Relaxed structures from a DFT study of interstitial Mo at the Frank partial of interstitial type in Si (Fd-3m)

They can include metastable forms and reference structures, such as a clean host or a free molecule. Learned potentials proposed many of the starting structures, and made any amorphous part.

The defect in the dipole's cell (MoSi624, charge +2), relaxed in r2SCAN:
625
Lattice="20.0514 -20.3168 -0.0005 20.2121 20.3168 -0.0013 0 0 15.3992" pbc="T T T"
Si 25.358 -12.405 0.013
Si 25.372 -10.064 0.041
Si 18.652 -9.758 0.018
Si 14.125 -9.151 0.009
Si 20.902 -9.014 0.031
Si 14.142 -6.761 0.043
Si 29.933 -6.649 0.049
Si 29.984 -4.286 0.032
Si 23.338 5.916 0.049
Si 25.57 6.795 0.029
Si 18.805 9.015 0.029
Si 25.587 9.19 -0.003
Si 21.052 9.769 0.011
Si 14.33 10.038 0.045
Si 14.345 12.38 0.011
Si 27.657 -9.546 0.076
Si 27.656 -7.169 0.074
Si 20.923 -6.664 0.061
Si 23.201 -5.981 0.069
Si 16.378 -5.893 0.061
Si 23.238 -3.606 0.095
Si 16.392 -3.514 0.106
Si 25.519 -2.9 0.1
Si 11.805 -2.807 0.117
Si 18.672 -2.737 0.106
Si 21.049 2.75 0.103
Si 27.875 2.872 0.067
Si 23.326 3.535 0.088
Si 16.46 3.598 0.121
Si 16.503 5.972 0.084
Si 9.781 6.55 0.117
Si 18.781 6.664 0.063
Si 12.047 7.125 0.101
Si 12.047 9.505 0.075
Si 25.437 -0.477 0.168
Si 18.725 -0.366 0.169
Si 21.003 0.379 0.155
Si 27.633 0.355 0.195
Si 14.172 2.888 0.152
Si 9.76 4.155 0.169
Si 14.183 0.47 0.266
Si 11.918 -0.295 0.422
Si 8.291 -1.335 1.477
Si 6.003 -1.135 1.608
Si 29.117 -0.867 1.585
Si 31.297 1.462 1.621
Si 5.945 1.126 1.666
Si 19.724 -19.148 1.783
Si 6.387 -4.759 1.846
Si 8.505 -3.628 1.844
Si 35.715 -1.933 1.843
Si 33.559 -1.124 1.844
Si 33.586 1.141 1.756
Si 3.834 1.954 1.758
Si 37.786 1.982 1.779
Si 31.208 3.771 1.844
Si 22.129 16.008 1.844
Si 22.066 18.349 1.752
Si 19.915 19.158 1.785
Si 24.117 -16.064 1.879
Si 17.56 -15.992 1.864
Si 19.756 -15.203 1.874
Si 26.443 -13.259 1.938
Si 13.096 -13.157 1.883
Si 19.756 -12.872 1.907
Si 15.281 -12.205 1.902
Si 21.991 -12.149 1.921
Si 15.285 -9.852 1.932
Si 10.815 -9.555 1.899
Si 17.515 -9.007 1.947
Si 10.861 -7.178 1.891
Si 33.361 -4.771 1.889
Si 35.638 -4.248 1.884
Si 28.911 -3.279 1.888
Si 6.362 4.734 1.899
Si 33.335 4.841 1.858
Si 28.846 7.238 1.897
Si 22.202 9.032 1.938
Si 28.892 9.616 1.894
Si 24.427 9.895 1.919
Si 17.711 12.146 1.918
Si 24.435 12.252 1.887
Si 19.943 12.88 1.899
Si 13.261 13.225 1.942
Si 26.616 13.233 1.869
Si 19.937 15.212 1.864
Si 28.743 -10.457 2.006
Si 22.012 -9.814 1.953
Si 24.288 -9.196 1.967
Si 31.012 -7.526 1.988
Si 24.305 -6.834 1.989
Si 17.53 -6.647 1.982
Si 26.585 -6.231 1.997
Si 12.986 -6.021 1.971
Si 19.793 -5.878 1.991
Si 26.614 -3.829 2.008
Si 12.974 -3.587 2.032
Si 19.826 -3.515 2.026
Si 22.117 -2.787 2.03
Si 15.237 -2.733 2.039
Si 17.606 2.795 2.048
Si 24.488 2.756 2.021
Si 19.894 3.528 2.025
Si 26.746 3.622 2.011
Si 19.925 5.891 1.99
Si 26.732 6.063 1.959
Si 13.115 6.195 2.03
Si 22.186 6.67 1.971
Si 15.395 6.815 2.006
Si 8.697 7.482 2.027
Si 15.418 9.177 1.973
Si 17.691 9.811 1.952
Si 10.96 10.413 2.005
Si 22.149 -0.411 2.09
Si 17.583 0.421 2.102
Si 24.422 0.36 2.116
Si 10.794 3.15 2.128
Si 13.075 3.79 2.068
Si 15.314 -0.34 2.163
Si 10.875 0.715 2.424
Si 8.819 -0.066 3.339
Si 5.02 -1.923 3.554
Si 30.749 0.486 3.638
Si 7.142 1.595 3.587
Si 34.638 1.967 3.648
Si 20.743 -18.341 3.708
Si 32.242 -1.587 3.744
Si 2.863 -1.159 3.665
Si 36.81 -1.141 3.716
Si 2.829 1.154 3.681
Si 36.791 1.176 3.7
Si 18.9 18.352 3.712
Si 20.83 -15.999 3.793
Si 23.049 -15.264 3.807
Si 16.474 -15.213 3.793
Si 23.081 -12.95 3.843
Si 16.44 -12.89 3.824
Si 18.654 -12.09 3.836
Si 11.968 -10.2 3.827
Si 9.713 -6.528 3.807
Si 5.181 -4.212 3.762
Si 9.73 -4.139 3.791
Si 32.309 -3.924 3.829
Si 7.443 3.878 3.821
Si 30.019 4.236 3.818
Si 34.512 4.262 3.784
Si 30.009 6.614 3.817
Si 32.145 7.758 3.816
Si 25.587 9.192 3.846
Si 27.745 10.266 3.82
Si 21.056 12.11 3.826
Si 27.789 12.63 3.799
Si 16.621 12.949 3.841
Si 23.266 12.923 3.809
Si 23.226 15.244 3.773
Si 16.651 15.263 3.807
Si 18.862 16.008 3.786
Si 25.362 -12.398 3.863
Si 25.377 -10.054 3.892
Si 18.659 -9.749 3.869
Si 27.666 -9.536 3.928
Si 14.131 -9.145 3.861
Si 20.909 -9.006 3.882
Si 27.645 -7.15 3.93
Si 14.144 -6.757 3.893
Si 20.936 -6.653 3.912
Si 29.915 -6.609 3.929
Si 23.219 -5.971 3.92
Si 16.381 -5.89 3.911
Si 29.98 -4.205 3.906
Si 23.271 -3.592 3.944
Mo 29.524 -1.525 3.853
Si 27.977 2.864 3.933
Si 23.33 3.536 3.937
Si 23.339 5.917 3.898
Si 16.503 5.972 3.934
Si 18.781 6.665 3.912
Si 25.57 6.8 3.878
Si 18.805 9.016 3.879
Si 12.046 9.505 3.929
Si 21.052 9.769 3.86
Si 14.33 10.037 3.898
Si 14.347 12.379 3.868
Si 16.394 -3.513 3.956
Si 25.573 -2.895 3.951
Si 11.805 -2.808 3.968
Si 18.675 -2.736 3.956
Si 25.662 -0.47 4.01
Si 18.728 -0.366 4.017
Si 21.007 0.379 4.003
Si 21.052 2.751 3.951
Si 14.172 2.889 4.002
Si 16.46 3.598 3.971
Si 9.758 4.155 4.019
Si 9.78 6.551 3.968
Si 12.046 7.125 3.951
Si 27.988 0.353 4.143
Si 14.181 0.47 4.117
Si 11.916 -0.295 4.273
Si 8.287 -1.334 5.327
Si 5.998 -1.134 5.457
Si 5.936 1.126 5.517
Si 19.734 -19.146 5.632
Si 35.776 -1.945 5.619
Si 33.646 -1.114 5.565
Si 33.75 1.154 5.582
Si 31.502 1.532 5.581
Si 3.823 1.954 5.61
Si 37.802 1.988 5.632
Si 22.068 18.35 5.6
Si 19.918 19.159 5.629
Si 24.114 -16.064 5.729
Si 17.562 -15.987 5.715
Si 19.758 -15.2 5.723
Si 13.111 -13.144 5.743
Si 10.862 -7.177 5.743
Si 6.385 -4.759 5.696
Si 35.64 -4.252 5.73
Si 8.504 -3.628 5.693
Si 6.36 4.734 5.75
Si 33.358 4.861 5.731
Si 28.847 7.244 5.75
Si 28.893 9.62 5.747
Si 24.435 12.252 5.737
Si 19.943 12.88 5.748
Si 26.616 13.232 5.72
Si 19.938 15.211 5.713
Si 22.129 16.009 5.692
Si 26.443 -13.257 5.788
Si 19.759 -12.868 5.757
Si 15.292 -12.196 5.757
Si 21.994 -12.145 5.771
Si 15.291 -9.845 5.784
Si 22.016 -9.81 5.804
Si 10.817 -9.554 5.752
Si 24.292 -9.189 5.82
Si 17.52 -9.002 5.798
Si 24.311 -6.826 5.846
Si 17.535 -6.643 5.831
Si 12.986 -6.021 5.822
Si 19.799 -5.874 5.84
Si 33.355 -4.761 5.775
Si 26.76 3.626 5.845
Si 31.238 3.811 5.753
Si 19.926 5.891 5.838
Si 26.737 6.066 5.8
Si 22.186 6.671 5.819
Si 22.202 9.033 5.787
Si 15.418 9.177 5.824
Si 17.691 9.811 5.802
Si 24.428 9.895 5.769
Si 17.712 12.147 5.768
Si 13.262 13.232 5.793
Si 28.744 -10.453 5.86
Si 31.01 -7.512 5.857
Si 26.592 -6.22 5.864
Si 26.62 -3.814 5.883
Si 12.975 -3.587 5.882
Si 19.835 -3.511 5.872
Si 22.129 -2.785 5.874
Si 15.238 -2.734 5.888
Si 22.191 -0.41 5.906
Si 17.585 0.421 5.949
Si 24.485 0.355 5.925
Si 17.607 2.795 5.896
Si 24.506 2.754 5.854
Si 19.896 3.528 5.872
Si 13.074 3.79 5.918
Si 13.114 6.195 5.88
Si 15.394 6.815 5.856
Si 8.697 7.485 5.878
Si 10.96 10.423 5.851
Si 28.893 -3.183 5.962
Si 15.315 -0.341 6.012
Si 10.793 3.15 5.978
Si 29.053 -0.763 6.276
Si 10.871 0.714 6.275
Si 8.815 -0.066 7.19
Si 5.018 -1.922 7.405
Si 30.958 0.122 7.353
Si 7.138 1.595 7.436
Si 2.86 -1.158 7.516
Si 36.8 -1.146 7.548
Si 2.82 1.155 7.539
Si 34.698 1.959 7.52
Si 20.73 -18.343 7.572
Si 20.826 -16.001 7.645
Si 16.483 -15.212 7.65
Si 5.179 -4.21 7.611
Si 9.729 -4.139 7.641
Si 32.576 -1.58 7.55
Si 36.834 1.169 7.566
Si 34.53 4.253 7.647
Si 23.226 15.245 7.622
Si 18.864 16.009 7.635
Si 18.894 18.352 7.551
Si 23.045 -15.267 7.658
Si 23.079 -12.953 7.694
Si 16.444 -12.891 7.679
Si 25.36 -12.399 7.714
Si 18.657 -12.09 7.688
Si 11.965 -10.205 7.68
Si 25.376 -10.056 7.743
Si 18.66 -9.75 7.72
Si 14.129 -9.148 7.712
Si 20.909 -9.007 7.732
Si 14.144 -6.759 7.744
Si 9.712 -6.528 7.658
Si 32.272 -3.874 7.68
Si 7.443 3.878 7.671
Si 29.975 4.233 7.681
Si 23.342 5.913 7.743
Si 29.992 6.613 7.677
Si 25.572 6.796 7.724
Si 32.136 7.751 7.67
Si 18.805 9.015 7.728
Si 25.588 9.19 7.695
Si 21.052 9.77 7.708
Si 14.33 10.038 7.747
Si 27.745 10.265 7.673
Si 21.055 12.11 7.675
Si 14.346 12.38 7.719
Si 27.788 12.629 7.65
Si 23.265 12.924 7.657
Si 16.62 12.951 7.69
Si 16.652 15.265 7.66
Si 27.662 -9.534 7.781
Si 27.66 -7.152 7.787
Si 20.933 -6.656 7.763
Si 29.927 -6.589 7.792
Si 23.212 -5.972 7.774
Si 16.382 -5.891 7.76
Si 29.972 -4.199 7.828
Si 23.258 -3.595 7.801
Si 16.396 -3.512 7.804
Si 25.545 -2.889 7.817
Si 11.804 -2.808 7.817
Si 18.678 -2.735 7.802
Si 21.031 0.378 7.832
Si 21.057 2.75 7.794
Si 14.172 2.887 7.85
Si 27.923 2.87 7.782
Si 23.336 3.531 7.777
Si 16.459 3.597 7.818
Si 16.503 5.971 7.782
Si 9.78 6.551 7.818
Si 18.781 6.665 7.76
Si 12.045 7.128 7.799
Si 12.045 9.51 7.777
Si 25.574 -0.465 7.889
Si 18.742 -0.365 7.854
Si 9.758 4.155 7.869
Si 27.833 0.347 7.998
Si 14.179 0.469 7.963
Si 11.916 -0.296 8.121
Si 8.281 -1.334 9.177
Si 5.991 -1.134 9.311
Si 31.419 1.392 9.31
Si 5.936 1.126 9.368
Si 33.699 1.155 9.412
Si 22.062 18.35 9.449
Si 19.726 -19.149 9.505
Si 6.384 -4.756 9.545
Si 8.503 -3.627 9.543
Si 35.858 -1.953 9.502
Si 33.761 -1.106 9.474
Si 3.823 1.952 9.463
Si 37.789 1.981 9.517
Si 22.129 16.009 9.543
Si 19.909 19.157 9.479
Si 24.114 -16.066 9.58
Si 17.561 -15.992 9.571
Si 19.757 -15.203 9.578
Si 26.443 -13.259 9.638
Si 13.094 -13.185 9.59
Si 19.758 -12.871 9.61
Si 15.277 -12.217 9.606
Si 21.993 -12.146 9.622
Si 15.283 -9.861 9.634
Si 10.815 -9.556 9.603
Si 17.512 -9.011 9.648
Si 10.862 -7.179 9.593
Si 33.345 -4.749 9.603
Si 35.635 -4.254 9.582
Si 31.205 3.693 9.574
Si 6.36 4.734 9.599
Si 33.324 4.807 9.575
Si 28.841 7.241 9.609
Si 22.201 9.032 9.635
Si 28.891 9.618 9.602
Si 24.425 9.896 9.616
Si 17.712 12.147 9.617
Si 24.433 12.254 9.586
Si 19.943 12.881 9.597
Si 13.26 13.242 9.638
Si 26.613 13.236 9.569
Si 19.939 15.213 9.564
Si 28.745 -10.454 9.709
Si 22.015 -9.811 9.654
Si 24.291 -9.188 9.67
Si 31.012 -7.518 9.704
Si 24.313 -6.825 9.695
Si 17.528 -6.65 9.681
Si 26.594 -6.213 9.711
Si 12.986 -6.022 9.672
Si 19.791 -5.879 9.691
Si 26.634 -3.805 9.729
Si 12.974 -3.588 9.731
Si 19.824 -3.516 9.724
Si 22.114 -2.787 9.728
Si 15.238 -2.734 9.736
Si 17.607 2.795 9.742
Si 24.483 2.754 9.711
Si 19.895 3.528 9.716
Si 26.735 3.628 9.699
Si 19.925 5.891 9.685
Si 26.726 6.067 9.655
Si 13.115 6.192 9.726
Si 22.185 6.669 9.665
Si 15.395 6.813 9.705
Si 8.696 7.484 9.727
Si 15.419 9.175 9.672
Si 17.692 9.811 9.651
Si 10.962 10.421 9.704
Si 28.91 -3.161 9.76
Si 22.152 -0.411 9.769
Si 17.586 0.42 9.787
Si 24.425 0.355 9.793
Si 10.794 3.148 9.827
Si 13.076 3.788 9.766
Si 15.316 -0.341 9.855
Si 28.846 -0.712 10.015
Si 10.876 0.713 10.123
Si 8.82 -0.066 11.037
Si 30.835 0.053 11.119
Si 5.006 -1.922 11.258
Si 7.143 1.594 11.284
Si 20.738 -18.346 11.43
Si 32.524 -1.598 11.364
Si 2.844 -1.161 11.374
Si 36.838 -1.144 11.43
Si 2.825 1.151 11.393
Si 36.758 1.168 11.433
Si 34.587 1.937 11.391
Si 18.922 18.352 11.423
Si 20.829 -16.004 11.497
Si 23.047 -15.267 11.508
Si 16.466 -15.227 11.501
Si 23.079 -12.954 11.544
Si 16.433 -12.904 11.528
Si 18.647 -12.098 11.538
Si 11.963 -10.218 11.528
Si 9.711 -6.525 11.506
Si 5.179 -4.21 11.462
Si 9.73 -4.137 11.49
Si 32.258 -3.893 11.519
Si 7.443 3.877 11.52
Si 29.969 4.179 11.51
Si 34.505 4.235 11.5
Si 29.997 6.574 11.52
Si 32.13 7.734 11.515
Si 25.583 9.196 11.544
Si 27.739 10.273 11.521
Si 21.054 12.11 11.526
Si 27.786 12.635 11.498
Si 16.623 12.948 11.541
Si 23.264 12.923 11.509
Si 23.225 15.245 11.474
Si 16.653 15.262 11.506
Si 18.864 16.009 11.487
Si 25.36 -12.401 11.563
Si 25.375 -10.058 11.592
Si 18.653 -9.758 11.569
Si 27.661 -9.537 11.628
Si 14.124 -9.155 11.56
Si 20.903 -9.012 11.581
Si 27.658 -7.155 11.631
Si 14.141 -6.764 11.593
Si 20.927 -6.661 11.612
Si 29.923 -6.585 11.631
Si 23.207 -5.976 11.621
Si 16.376 -5.895 11.61
Si 29.945 -4.186 11.647
Si 23.248 -3.601 11.649
Si 21.042 2.75 11.645
Si 27.897 2.844 11.629
Si 23.318 3.536 11.628
Si 23.333 5.917 11.594
Si 16.504 5.971 11.632
Si 18.782 6.664 11.611
Si 25.561 6.805 11.572
Si 12.048 7.119 11.646
Si 18.806 9.015 11.579
Si 12.05 9.495 11.619
Si 21.052 9.769 11.559
Si 14.331 10.038 11.593
Si 14.349 12.38 11.56
Si 16.389 -3.517 11.654
Si 25.535 -2.894 11.658
Si 11.806 -2.807 11.666
Si 18.668 -2.738 11.652
Si 18.716 -0.367 11.704
Si 20.987 0.379 11.682
Si 14.174 2.888 11.7
Si 16.462 3.596 11.668
Si 9.758 4.154 11.718
Si 9.781 6.548 11.666
Si 25.516 -0.474 11.752
Si 27.77 0.317 11.84
Si 14.186 0.47 11.813
Si 11.921 -0.295 11.97
Si 8.286 -1.335 13.024
Si 5.997 -1.135 13.156
Si 5.945 1.126 13.217
Si 31.241 1.282 13.182
Si 35.821 -1.95 13.347
Si 33.707 -1.128 13.302
Si 33.558 1.127 13.295
Si 3.834 1.953 13.311
Si 22.054 18.35 13.318
Si 19.712 -19.15 13.351
Si 24.116 -16.066 13.429
Si 17.56 -15.996 13.418
Si 19.756 -15.205 13.425
Si 13.077 -13.204 13.44
Si 10.814 -9.555 13.447
Si 10.861 -7.178 13.44
Si 6.385 -4.757 13.396
Si 33.348 -4.761 13.437
Si 35.633 -4.256 13.426
Si 8.504 -3.627 13.393
Si 37.77 1.977 13.358
Si 31.168 3.625 13.422
Si 6.361 4.732 13.449
Si 33.294 4.779 13.424
Si 28.838 7.242 13.438
Si 28.89 9.618 13.441
Si 24.434 12.252 13.437
Si 26.614 13.235 13.42
Si 19.937 15.213 13.416
Si 22.128 16.008 13.396
Si 19.899 19.156 13.359
Si 26.443 -13.261 13.487
Si 19.756 -12.873 13.457
Si 15.264 -12.229 13.454
Si 21.992 -12.148 13.471
Si 15.276 -9.87 13.482
Si 22.014 -9.812 13.503
Si 24.291 -9.19 13.518
Si 17.506 -9.017 13.497
Si 31.018 -7.549 13.524
Si 24.311 -6.825 13.543
Si 17.522 -6.656 13.53
Si 12.985 -6.021 13.52
Si 19.785 -5.885 13.539
Si 26.717 3.636 13.535
Si 19.925 5.891 13.539
Si 26.72 6.072 13.497
Si 22.185 6.67 13.52
Si 22.201 9.032 13.487
Si 15.419 9.177 13.521
Si 17.691 9.812 13.502
Si 24.426 9.895 13.469
Si 10.965 10.401 13.54
Si 17.71 12.148 13.47
Si 19.942 12.882 13.45
Si 13.262 13.231 13.481
Si 28.744 -10.46 13.555
Si 26.596 -6.217 13.556
Si 26.627 -3.803 13.573
Si 12.974 -3.588 13.581
Si 19.815 -3.522 13.572
Si 28.92 -3.185 13.596
Si 22.1 -2.792 13.574
Si 15.237 -2.734 13.588
Si 22.103 -0.415 13.612
Si 17.586 0.42 13.648
Si 24.351 0.356 13.628
Si 17.606 2.795 13.597
Si 24.465 2.754 13.558
Si 19.894 3.527 13.573
Si 13.076 3.789 13.617
Si 13.115 6.194 13.578
Si 15.396 6.814 13.554
Si 8.696 7.48 13.576
Si 15.316 -0.341 13.711
Si 10.795 3.149 13.677
Si 28.769 -0.713 13.826
Si 10.877 0.714 13.972
Si 8.822 -0.068 14.886
Si 5.023 -1.923 15.106
Si 7.148 1.595 15.135
Si 32.533 -1.628 15.231
Si 2.866 -1.159 15.221
Si 30.751 -0.098 15.168
Si 2.831 1.153 15.235
Si 34.564 1.93 15.225
Si 20.743 -18.344 15.265
Si 20.829 -16.003 15.345
Si 16.468 -15.226 15.344
Si 5.181 -4.211 15.313
Si 9.73 -4.139 15.34
Si 36.753 -1.149 15.306
Si 36.736 1.165 15.269
Si 29.951 4.213 15.341
Si 34.51 4.233 15.332
Si 27.788 12.629 15.348
Si 23.226 15.244 15.323
Si 18.859 16.011 15.338
Si 18.86 18.356 15.289
Si 23.047 -15.268 15.357
Si 23.078 -12.955 15.392
Si 16.432 -12.902 15.373
Si 18.647 -12.099 15.385
Si 11.961 -10.208 15.374
Si 9.712 -6.528 15.355
Si 32.279 -3.922 15.365
Si 7.445 3.878 15.37
Si 29.987 6.601 15.355
Si 32.126 7.748 15.359
Si 27.743 10.266 15.368
Si 21.055 12.11 15.376
Si 23.265 12.923 15.359
Si 16.618 12.952 15.394
Si 16.649 15.268 15.356
